Relaxed crystal structures

CaCO3·6H2O (C2/c), relaxed in r2SCAN+rVV10:
{"group": "C2/c", "cell": {"a": 8.6, "b": 8.222, "c": 10.829, "beta": 110.62}, "sites": [["Ca", "4e", 0, 0.1496, 0.25], ["H", "8f", 0.0778, 0.1901, 0.0012], ["H", "8f", 0.1567, 0.3394, 0.0945], ["H", "8f", 0.1289, 0.4941, 0.334], ["H", "8f", 0.1258, 0.3974, 0.6498], ["H", "8f", 0.1857, 0.4075, 0.5266], ["H", "8f", 0.2149, 0.1156, 0.6419], ["C", "4e", 0, 0.8064, 0.25], ["O", "4e", 0, 0.6502, 0.25], ["O", "8f", 0.0242, 0.1135, 0.6561], ["O", "8f", 0.1242, 0.2252, 0.0939], ["O", "8f", 0.1728, 0.3851, 0.3636], ["O", "8f", 0.2097, 0.4445, 0.618]]}

Be2C (Fm-3m), relaxed in HSE06+D3:
{"group": "Fm-3m", "cell": {"a": 4.254}, "sites": [["C", "4a", 0, 0, 0], ["Be", "8c", 0.25, 0.25, 0.25]]}

Zr6CCl14 (Cmce), relaxed in r2SCAN+rVV10:
{"group": "Cmce", "cell": {"a": 14.025, "b": 12.553, "c": 11.493}, "sites": [["C", "4b", 0, 0.5, 0], ["Zr", "16g", 0.3833, 0.0708, 0.8829], ["Zr", "8f", 0, 0.3516, 0.8926], ["Cl", "16g", 0.125, 0.0886, 0.2496], ["Cl", "16g", 0.1252, 0.2545, 0.0084], ["Cl", "8e", 0.25, 0.3443, 0.25], ["Cl", "8f", 0, 0.1581, 0.7642], ["Cl", "8d", 0.2468, 0, 0]]}

ZrCl3 (P-62m), relaxed in r2SCAN+rVV10:
{"group": "P-62m", "cell": {"a": 6.333, "c": 6.068}, "sites": [["Zr", "2e", 0, 0, 0.2389], ["Cl", "3f", 0.3267, 0, 0], ["Cl", "3g", 0.6814, 0, 0.5]]}

MgBeC (P4/nmm), relaxed in r2SCAN+rVV10:
{"group": "P4/nmm", "origin": 2, "cell": {"a": 3.474, "c": 4.897}, "sites": [["Be", "2a", 0.75, 0.25, 0], ["C", "2c", 0.25, 0.25, 0.2149], ["Mg", "2b", 0.75, 0.25, 0.5]]}

Be5CP2 (I-4m2), relaxed in r2SCAN+rVV10:
{"group": "I-4m2", "cell": {"a": 3.349, "c": 14.998}, "sites": [["C", "2a", 0, 0, 0], ["Be", "4f", 0, 0.5, 0.0702], ["Be", "4f", 0, 0.5, 0.9244], ["P", "4e", 0, 0, 0.3387], ["Be", "2c", 0, 0.5, 0.25]]}
